Relaxed structures from a DFT study of SiH2 adsorbed on Pt(111)

They can include metastable forms and reference structures, such as a clean host or a free molecule. Learned potentials proposed many of the starting structures, and made any amorphous part.

A slab (H2Pt76Si), relaxed in rev-vdW-DF2 with the first 38 atoms held:
79
Lattice="12.1874 0 0 -6.0937 10.5546 0 0 0 22.5" pbc="T T F"
Pt 0 0 6
Pt 4.811 0.555 6
Pt 9.622 1.111 6
Pt 2.245 1.667 6
Pt 7.056 2.222 6
Pt -0.321 2.777 6
Pt 4.49 3.333 6
Pt 9.301 3.889 6
Pt 1.924 4.444 6
Pt 6.735 5 6
Pt -0.641 5.555 6
Pt 4.169 6.111 6
Pt -3.207 6.666 6
Pt 1.604 7.222 6
Pt 6.414 7.777 6
Pt -0.962 8.333 6
Pt 3.849 8.888 6
Pt -3.528 9.444 6
Pt 1.283 9.999 6
Pt 3.207 0.37 8.283
Pt 8.018 0.926 8.283
Pt 0.641 1.481 8.283
Pt 5.452 2.037 8.283
Pt 10.263 2.592 8.283
Pt 2.886 3.148 8.283
Pt 7.697 3.703 8.283
Pt 0.321 4.259 8.283
Pt 5.132 4.814 8.283
Pt -2.245 5.37 8.283
Pt 2.566 5.925 8.283
Pt 7.377 6.481 8.283
Pt 0 7.036 8.283
Pt 4.811 7.592 8.283
Pt -2.566 8.147 8.283
Pt 2.245 8.703 8.283
Pt -5.132 9.258 8.283
Pt -0.321 9.814 8.283
Pt 4.49 10.369 8.283
Pt 1.613 0.174 10.539
Pt 6.416 0.73 10.542
Pt 11.229 1.294 10.538
Pt 3.854 1.839 10.538
Pt 8.662 2.406 10.54
Pt 1.289 2.96 10.541
Pt 6.094 3.514 10.537
Pt -1.274 4.08 10.538
Pt 3.528 4.626 10.542
Pt 8.342 5.186 10.541
Pt 5.764 6.293 10.54
Pt -4.168 7.957 10.543
Pt 5.448 9.067 10.537
Pt 2.883 10.178 10.542
Pt 0.969 5.746 10.563
Pt -1.597 6.857 10.563
Pt 3.188 7.403 10.563
Pt 0.639 8.502 10.578
Pt -1.91 9.607 10.563
Pt 0.007 0.006 12.829
Pt 4.808 0.569 12.837
Pt 9.631 1.117 12.831
Pt 2.249 1.664 12.835
Pt 7.059 2.232 12.831
Pt -0.313 2.777 12.831
Pt 4.495 3.339 12.832
Pt 9.305 3.894 12.832
Pt 1.936 4.429 12.839
Pt 6.737 5 12.829
Pt -0.644 5.536 12.839
Pt 4.181 6.114 12.842
Pt -3.218 6.663 12.84
Pt 6.422 7.782 12.833
Pt 3.869 8.893 12.835
Pt -3.528 9.451 12.843
Pt 1.298 10.028 12.835
Pt 1.653 7.209 12.964
Pt -0.997 8.357 12.964
Si 0.303 7.724 14.789
H -0.184 6.605 15.658
H 0.781 8.825 15.688
